Relaxed structures: amorphous Ge18Si6S44Te32

A learned potential made each cell by melting and quenching, and DFT then relaxed it at 0 K.

A cell of the glass, with its volume free (18 Ge, 44 S, 6 Si and 32 Te atoms), relaxed in r2SCAN+rVV10:
100
Lattice="14.4665 0 0 0 14.4665 0 0 0 14.4665" pbc="T T T"
S 13.765 4.728 0.149
S 3.52 7.99 0.079
S 0.035 8.331 0.243
S 4.431 11.567 0.311
Si 11.141 12.016 0.279
Si 13.642 6.585 1.136
S 11.512 6.79 1.325
Ge 4.643 3.81 1.366
S 6.063 5.558 1.396
S 2.53 4.525 1.694
Si 9.121 13.228 1.675
Ge 4.706 7.288 1.844
Te 0.721 0.845 1.884
S 8.83 0.848 1.86
Ge 11.346 8.961 1.864
Ge 0.207 8.843 2.419
S 11.016 12.499 2.37
Te 4.786 0.272 2.477
S 5.882 8.99 2.679
S 9.335 8.848 2.809
S 7.634 12.225 2.789
S 5.399 2.546 3.048
S 1.902 10.093 3.024
S 0.125 6.687 3.057
Te 12.758 1.08 3.332
S 12.847 9.84 3.25
S 3.46 6.892 3.656
Ge 8.868 10.727 3.907
Te 13.643 3.624 3.999
Te 9.708 4.745 4.133
Te 2.766 14.168 4.117
Ge 4.934 8.292 4.624
Ge 1.874 9.76 5.276
Te 8.314 2.61 5.352
S 10.368 11.464 5.411
S 7.391 10.156 5.51
Te 6.768 14.126 5.632
Te 10.356 0.833 5.655
S 4.04 10.087 5.709
Te 5.485 4.629 5.794
Te 11.826 4.875 5.81
S 0.73 11.642 5.91
Te 1.379 3.837 6.004
Te 6.68 7.021 6.104
Te 1.172 7.368 6.19
Te 4.382 13.486 6.549
Si 8.969 10.706 6.831
Te 0.911 1.615 7.576
S 13.261 9.386 7.879
Ge 14.316 11.33 7.943
Te 3.661 4.631 8.033
S 9.785 9.173 8.05
S 12.715 12.969 8.005
Te 11.355 1.783 8.181
Te 9.614 5.806 8.225
Te 3.059 7.317 8.222
Te 3.822 1.303 8.254
S 8.208 11.92 8.423
S 13.719 6.078 8.865
Te 9.233 3.162 9.084
Te 6.687 0.843 9.186
S 1.463 11.842 9.411
Si 8.513 10.1 9.519
Ge 13.507 8.145 9.742
S 6.846 8.821 9.964
Si 12.432 13.105 10.108
Te 5.708 12.949 10.231
Te 1.582 3.275 10.266
Te 5.837 3.587 10.646
Ge 10.803 6.156 10.57
Te 13.026 4.631 10.674
S 11.644 8.204 10.934
S 10.455 13.527 10.862
S 13.495 0.27 11.011
S 0.782 8.693 11.042
S 12.745 11.215 11.065
Ge 0.473 10.903 11.193
S 9.255 10.439 11.466
Te 3.587 14.161 11.596
S 4.129 10.151 11.727
Ge 7.951 8.665 11.925
Te 2.184 5.433 12.047
Te 4.948 5.887 12.029
Ge 11.743 0.035 12.423
Te 8.949 6.348 12.451
S 7.413 0.574 12.871
Ge 3.331 11.951 12.855
Ge 6.475 2.633 12.968
S 1.13 11.638 13.185
S 10.976 1.929 13.286
Te 0.88 1.575 13.654
Ge 4.865 9.611 13.764
S 6.999 8.998 13.944
S 4.481 2.559 14.002
S 12.695 13.225 13.995
S 9.206 12.652 14.087
Ge 8.94 1.52 14.176
Ge 1.46 4.052 14.241
S 8.061 3.568 14.29
S 11.429 9.968 14.32

A cell of the glass, with its volume free (18 Ge, 44 S, 6 Si and 32 Te atoms), relaxed in r2SCAN+rVV10:
100
Lattice="14.5263 0 0 0 14.5263 0 0 0 14.5263" pbc="T T T"
Te 0.111 8.193 0.239
S 5.827 9.181 0.343
S 1.584 13.418 0.328
Si 4.694 2.352 0.376
S 2.585 2.614 0.665
S 10.709 0.862 0.803
Te 12.19 10.952 0.831
S 4.951 0.376 1.134
Ge 11.471 2.949 1.165
S 5.946 3.841 1.262
Te 3.733 9.944 1.347
Ge 2.736 0.498 1.357
Te 7.693 12.515 1.707
S 13.438 2.756 2.173
Ge 14.165 4.887 2.174
Ge 0.795 13.091 2.411
S 9.906 3.766 2.54
S 12.513 6.393 2.52
S 13.235 13.856 2.465
S 1.047 10.948 3.026
Te 4.313 7.457 3.088
Te 13.292 10.136 3.211
S 2.056 0.12 3.43
Te 6.846 10.747 3.699
Ge 11.059 5.247 3.758
Te 1.329 4.72 4.092
Te 6.263 0.536 4.287
S 9.597 6.812 4.425
Te 1.839 7.405 4.377
S 10.383 11.741 4.432
S 11.049 0.924 4.618
Ge 13.075 14.517 4.591
Te 5.368 5.306 4.75
Te 4.543 12.29 5.059
S 14.22 1.689 5.509
Ge 8.36 12.006 5.489
S 12.088 4.625 5.645
Te 4.142 1.764 5.689
Ge 12.135 2.421 5.898
S 13.616 12.832 5.953
Te 3.688 9.8 6.086
Ge 11.657 11.811 6.233
Ge 8.764 6.172 6.416
S 8.759 3.891 6.527
Te 6.39 7.131 6.5
Te 7.736 14.379 6.533
Te 2.719 13.971 6.696
S 12.216 9.753 6.883
S 8.185 10.463 7.152
Te 3.059 4.251 7.67
Te 0.378 4.805 7.936
Te 0.687 7.541 7.895
S 10.678 13.02 7.855
S 11.644 1.954 8.016
Te 6.261 2.406 7.96
S 9.686 7.457 8.044
Te 2.051 11.063 8
Ge 9.789 3.168 8.415
Ge 9.326 11.491 8.765
Ge 12.515 10.144 9.083
Te 3.855 12.654 9.375
S 8.27 2.035 9.537
Te 13.81 12.415 9.545
S 4.841 1.316 9.613
Te 4.038 7.84 9.564
Ge 3.006 2.644 9.726
S 10.76 4.732 9.66
Si 9.264 6.227 9.711
S 1.148 1.355 9.81
S 7.282 5.46 9.871
S 10.482 10.127 10.098
S 7.997 12.707 10.082
Te 13.817 8.217 10.219
Te 6.197 9.026 10.811
S 13.511 4.004 10.991
Si 0.602 2.671 11.407
Ge 4.589 11.012 11.351
S 10.981 1.783 11.626
S 2.45 3.7 11.666
S 9.366 7.13 11.662
Te 2.546 7.469 11.838
Si 7.783 5.703 11.943
Te 0.027 11.626 12.002
Ge 8.926 12.476 12.103
Si 12.573 2.884 12.524
S 11.099 12.891 12.457
Te 2.408 10.1 12.751
S 5.353 2.494 12.898
S 5.993 6.089 13.023
S 8.463 10.471 12.97
S 5.388 12.4 12.983
S 14.25 1.68 13.106
S 8.451 4.002 13.058
Ge 10.329 0.355 13.194
S 8.149 14.307 13.162
Si 6.446 4.117 13.73
S 11.758 4.266 13.924
Te 11.997 8.613 13.904
Ge 6.715 11.112 14.254
Te 0.752 5.602 14.434

A cell of the glass, with its volume free (18 Ge, 44 S, 6 Si and 32 Te atoms), relaxed in r2SCAN+rVV10:
100
Lattice="14.7293 0 0 0 14.7293 0 0 0 14.7293" pbc="T T T"
S 11.434 11.969 0.302
S 9.247 4.958 0.37
S 11.424 8.195 0.387
S 7.329 1.991 0.521
S 3.492 2.29 0.64
S 8.349 9.829 0.667
Ge 4.493 12.499 0.684
S 0.42 8.482 0.926
S 2.501 13.586 0.979
Si 8.136 3.628 1.585
S 14.277 4.919 1.706
Ge 0.036 6.943 2.506
Ge 11.343 12.101 2.492
S 12.9 1.619 2.628
S 5.579 12.747 2.62
S 6.571 4.654 2.657
S 2.455 10.716 2.881
S 13.356 12.855 3.089
S 9.361 2.931 3.225
S 10.227 13.924 3.245
S 10.612 10.152 3.276
S 2.022 7.054 3.574
Si 12.209 14.577 3.625
Ge 4.386 11.318 3.835
S 3.236 3.732 3.904
S 13.144 7.34 3.924
S 1.246 0.693 4.078
S 5.606 9.449 4.105
Ge 7.569 3.604 4.35
Ge 1.661 9.126 4.304
Si 14.073 1.611 4.411
Te 13.865 9.591 4.566
Si 1.893 2.495 4.988
S 6.266 1.951 5.123
S 14.709 3.448 5.258
Ge 9.789 10.634 5.292
S 8.036 12.02 5.346
S 12.739 0.436 5.623
S 3.988 12.612 5.626
Ge 4.579 3.317 5.665
S 8.697 8.738 5.825
Ge 6.919 10.105 5.762
S 0.472 12.024 5.926
S 2.748 9.355 6.239
Te 8.221 4.991 6.473
Si 2.458 11.458 6.531
S 11.48 11.093 6.626
S 3.046 2.086 6.749
Te 5.238 5.222 7.296
Te 2.404 5.941 7.599
S 5.761 10.165 7.648
Te 8.904 2.649 7.807
Te 11.601 3.06 7.876
Te 7.032 14.177 7.995
Ge 0.098 11.6 8.163
Te 0.662 0.676 8.332
Te 10.791 7.055 8.276
Te 10.515 12.407 8.514
S 2.323 11.816 8.616
Ge 6.885 11.742 8.795
Te 14.62 5.077 8.92
Te 14.412 9.101 8.86
Te 13.464 13.571 9.237
Te 3.262 8.012 9.285
S 8.863 10.829 9.31
Te 11.632 4.946 9.885
Te 4.927 14.615 9.871
Te 11.89 8.928 9.98
Te 0.492 2.719 10.175
S 6.213 5.953 10.466
Te 10.282 0.33 10.594
Te 5.375 12.044 10.897
Te 6.614 8.366 11.555
Te 2.683 7.208 11.792
Te 2.236 0.177 11.917
S 3.857 3.509 11.916
S 7.872 3.462 11.979
Ge 4.759 5.606 12.066
Te 9.048 7.37 12.339
Te 2.158 12.191 12.276
S 9.96 10.555 12.362
Te 8.326 14.38 12.377
Te 12.304 0.395 12.48
Te 13.855 10.109 12.453
S 13.794 6.287 13.156
Ge 7.87 5.272 13.289
Ge 8.684 1.966 13.447
Te 7.304 10.775 13.375
S 0.469 3.258 13.544
Te 11.229 2.569 13.808
Ge 2.69 3.632 13.8
S 5.807 5.707 14.078
S 5.414 14.064 14.092
Ge 13.454 8.272 14.213
Te 0.163 12.028 14.183
Ge 3.412 0.34 14.28
Te 4.684 10.135 14.441
Ge 10.355 10.081 14.444
Si 0.32 5.18 14.467
S 2.418 5.696 14.656

A cell of the glass, with its volume free (18 Ge, 44 S, 6 Si and 32 Te atoms), relaxed in r2SCAN+rVV10:
100
Lattice="14.5718 0 0 0 14.5718 0 0 0 14.5718" pbc="T T T"
S 6.413 6.894 0.1
S 13.689 2.878 0.336
S 9.708 8.25 0.282
S 2.136 5.771 0.454
Ge 0.254 9.47 0.743
S 10.227 11.888 0.726
Te 5.8 0.431 1.041
Ge 11.057 9.835 1.132
Ge 7.793 8.079 1.373
S 11.178 0.488 1.503
Te 8.798 3.812 1.527
S 3.954 8.697 1.849
Si 11.371 13.046 2.095
Te 13.105 6.129 2.161
Te 2.44 0.931 2.337
Ge 2.59 6.964 2.277
S 13.385 12.276 2.34
S 7.144 9.971 2.418
Te 6.86 13.423 3.096
Te 6.626 2.989 3.175
S 7.665 6.829 3.227
Te 14.481 1.315 3.338
S 3.82 5.367 3.324
Te 0.284 8.003 3.271
S 11.506 9.448 3.309
S 1.806 10.935 3.443
Te 10.678 3.485 3.457
Te 4.207 12.012 3.698
Si 12.325 11.33 3.948
Si 6.862 8.622 4.062
S 10.753 12.78 4.14
Te 8.043 1.036 4.43
Te 0.617 3.669 4.645
Te 11.408 5.929 4.589
S 4.8 8.627 4.714
Te 3.802 1.606 4.856
Ge 4.496 6.473 5.14
Ge 0.995 11.328 5.437
Ge 3.493 13.689 5.558
S 13.356 10.897 5.743
S 7.92 9.17 5.816
S 1.304 13.448 6.017
S 6.378 5.688 6.053
Te 13.055 4.034 6.187
S 2.741 6.313 6.482
S 2.125 9.877 6.725
S 5.279 2.145 7.116
Ge 6.98 7.574 7.131
S 14.201 7.32 7.315
Te 10.736 1.162 7.394
S 4.65 13.186 7.44
S 11.245 8.927 8.003
Te 10.247 13.06 8.018
S 8.652 6.71 8.306
Ge 0.838 8.964 8.293
Ge 4.484 0.642 8.445
Ge 3.71 6.951 8.408
S 5.335 8.476 8.351
S 2.321 1.217 8.745
Te 13.128 1.733 8.681
Ge 12.549 7.298 8.8
S 8.146 10.176 8.937
Te 13.697 13.51 8.969
Te 7.577 3.164 9.076
S 4.3 4.934 9.112
Si 9.468 8.517 9.106
S 11.522 5.337 9.174
S 2.246 7.979 9.738
Te 13.92 10.535 9.785
Te 3.026 12.011 9.894
Ge 1.498 14.126 9.982
S 5.418 0.106 10.413
Te 9.748 2.039 10.397
Te 10.784 12.74 10.688
S 13.228 7.5 10.928
Ge 6.34 2.045 11.059
Ge 5.164 5.228 11.13
Si 12.551 5.485 11.068
S 9.82 8.459 11.222
Ge 8.291 10.096 11.194
S 14.139 4.076 11.305
S 7.229 6.09 11.355
Te 1.323 10.94 11.783
S 8.695 12.166 11.876
S 4.732 3.271 12.081
S 4.178 6.914 12.211
Te 1.428 0.581 12.408
S 6.434 9.6 12.353
S 11.838 1.363 12.559
Si 6.211 7.477 12.619
Te 8.233 1.71 12.774
S 11.35 5.084 12.781
Ge 12.771 3.343 12.924
Te 14.347 13.406 13.74
Te 5.696 12.928 13.815
Te 3.374 9.296 14.148
Te 0.126 6.893 14.254
S 12.691 9.441 14.271
Te 3.13 12.021 14.4
Ge 12.823 0.82 14.525

A cell of the glass, with its volume free (18 Ge, 44 S, 6 Si and 32 Te atoms), relaxed in r2SCAN+rVV10:
100
Lattice="14.4127 0 0 0 14.4127 0 0 0 14.4127" pbc="T T T"
Te 11.598 1.324 0.038
S 8.681 7.089 0.031
Te 10.444 4.012 0.119
Si 6.729 6.247 0.122
S 13.441 9.526 0.11
S 7.544 10.519 0.246
S 4.882 0.857 0.525
Te 0.584 4.509 0.492
Ge 3.403 13.433 0.937
S 8.272 13.489 1.171
S 1.668 10.929 1.422
Te 3.118 5.14 1.518
Ge 2.545 7.663 1.549
Ge 6.634 0.497 1.826
Te 0.145 2.256 2.038
S 7.634 2.493 2.04
S 11.122 8.664 2.122
S 4.292 8.96 2.114
Te 12.121 13.711 2.13
S 6.046 5.803 2.159
Ge 14.299 9.743 2.175
Te 10.912 6.273 2.747
S 0.765 7.822 2.934
Si 5.651 7.696 3.137
S 7.615 8.471 3.124
S 5.753 11.581 3.385
S 9.368 11.483 3.95
Ge 10.892 9.822 4.006
Te 13.157 11.218 4
Ge 7.423 10.406 4.219
Te 6.245 13.922 4.245
Te 10.161 0.667 4.255
Te 1.879 13.984 4.262
Te 10.87 3.363 4.399
Te 4.286 3.297 4.537
Te 13.6 3.189 4.57
S 4.807 7.378 5.076
Te 12.04 6.723 5.241
Te 6.796 2.327 5.46
Te 2.906 11.907 5.65
S 10.512 8.523 5.766
Te 12.568 0.198 5.949
Te 2.514 1.785 5.871
S 8.04 6.162 6.228
S 7.292 9.873 6.406
Ge 6.515 7.769 6.481
Te 14.235 9.101 6.904
Te 11.26 12.363 7.137
S 0.176 0.284 7.699
Te 6.588 12.915 7.683
S 9.408 3.504 7.763
Te 6.173 1.246 7.909
S 2.811 5.765 7.908
Te 1.054 11.367 7.886
S 12.907 3.417 8.092
Ge 8.215 5.32 8.305
S 5.721 7.964 8.558
S 12.423 6.504 8.68
S 6.267 4.369 8.952
Ge 4.753 6.002 9.016
Ge 13.39 1.47 9.088
Si 11.039 3.085 9.071
Ge 3.953 11.165 9.09
Ge 13.551 8.336 9.297
Te 12.83 12.225 9.332
S 11.208 1 9.511
S 3.183 2.397 9.518
Te 8.4 12.93 9.741
S 8.916 6.827 9.768
Ge 1.963 6.165 9.965
S 3.095 12.954 10.338
Ge 10.987 6.167 10.403
S 1.077 8.143 10.423
S 0.425 4.742 10.673
Te 12.014 9.737 10.859
Ge 1.545 2.852 10.982
S 10.887 4.005 10.953
S 4.156 9.887 10.989
S 14.295 1.374 11.14
S 3.902 6.086 11.072
Te 4.668 1.605 11.297
S 6.709 12.737 11.552
S 8.341 9.425 11.674
Si 3.222 11.543 11.922
S 1.111 11.132 12.265
Te 11.865 7.332 12.459
Ge 8.079 11.409 12.689
S 10.023 12.608 12.693
S 7.968 1.428 12.792
Te 3.003 2.897 13.147
S 6.512 4.426 13.455
S 5.676 7.734 13.465
Si 7.586 8.706 13.538
S 4.287 11.961 13.674
S 2.138 8.12 13.798
Ge 9.317 14.409 13.856
Te 1.315 0.342 14.028
Si 1.073 9.957 14.014
Te 13.4 13.112 14.111
Ge 8.078 3.075 14.32

A cell of the glass, with its volume free (18 Ge, 44 S, 6 Si and 32 Te atoms), relaxed in r2SCAN+rVV10:
100
Lattice="14.4785 0 0 0 14.4785 0 0 0 14.4785" pbc="T T T"
S 8.927 5.379 0.061
Te 12.869 7.021 0.094
S 3.656 14.413 0.125
Te 10.197 10.098 0.227
Te 12.853 3.833 0.315
Te 0.46 2.012 0.526
S 2.235 8.558 0.716
Te 12.884 9.827 0.934
Te 11.506 13.825 1.019
Ge 5.244 13.157 1.1
Te 9.628 1.3 1.486
S 3.862 3.374 1.725
Si 7.876 5.497 1.921
S 5.879 6.242 1.872
Te 4.459 10.817 1.928
Te 13.695 0.225 2.444
S 8.329 11.724 2.49
S 5.85 0.078 2.742
Si 5.44 4.359 2.791
S 7.478 3.639 2.899
S 9.298 6.806 2.861
Te 12.166 4.195 3.109
Te 13.119 6.715 3.386
Ge 7.519 13.444 3.716
Ge 2.951 3.181 3.761
Te 0.938 9.9 3.818
S 6.543 8.84 3.858
S 2.602 0.983 4.048
Te 12.263 12.251 3.954
Si 7.762 10.565 4.202
S 9.129 0.341 4.298
S 0.963 3.963 4.303
Te 1.26 6.392 4.352
Te 3.403 11.125 4.418
Si 8.316 7.846 4.454
S 4.625 4.312 4.754
S 9.489 9.546 4.988
S 6.792 12.068 5.358
Te 13.783 10.841 5.855
S 8.168 6.336 5.956
Te 10.495 13.118 5.963
S 6.135 1.016 6.111
Te 10.528 3.095 6.116
S 14.16 0.557 6.214
Ge 1.843 0.992 6.164
Te 11.621 7.417 7.017
S 2.864 2.753 7.134
S 2.915 8.299 7.207
S 6.382 9.306 7.291
S 2.979 13.889 7.27
Te 12.8 3.942 7.372
Ge 4.379 1.132 7.494
Ge 7.108 7.24 7.709
S 11.435 11.538 7.813
Ge 7.343 1.106 8.011
Ge 13.533 1.586 8.138
S 5.399 5.834 8.104
Te 8.692 3.291 8.18
Te 1.051 9.294 8.343
Te 13.945 7.028 8.443
S 8.37 13.683 8.587
Ge 3.947 7.297 8.932
S 5.022 11.927 8.855
S 11.707 0.616 8.957
Si 5.975 10.065 9.246
S 0.024 12.692 9.254
Ge 12.275 12.949 9.297
S 5.556 1.416 9.372
Ge 10.519 7.297 9.382
S 8.263 7.162 9.597
S 0.66 1.801 9.667
S 2.31 6.114 9.931
Ge 6.832 12.713 9.952
S 4.815 8.71 10.42
S 7.644 10.677 10.433
Te 11.469 9.339 10.699
Ge 0.479 14.301 10.744
Te 10.752 5.07 10.849
S 7.345 4.143 11.345
S 2.65 14.137 11.275
S 3.763 3.253 11.636
Te 11.474 12.487 11.722
Te 13.257 5.113 11.857
Ge 3.098 5.369 11.876
Te 6.353 14.27 11.96
S 1.024 8.714 12.08
Si 5.533 4.09 12.463
Te 13.233 0.008 12.695
S 4.966 6.149 12.755
Te 9.98 8.229 12.779
S 3.958 11.048 12.807
Te 9.958 1.828 13.157
Ge 2.786 12.947 13.151
Ge 8.171 3.576 13.362
S 1.539 5.237 13.472
Ge 2.067 10.082 13.53
Ge 0.912 7.353 13.837
S 0.914 11.951 13.904
Te 7.314 12.717 14
S 6.162 2.969 14.16
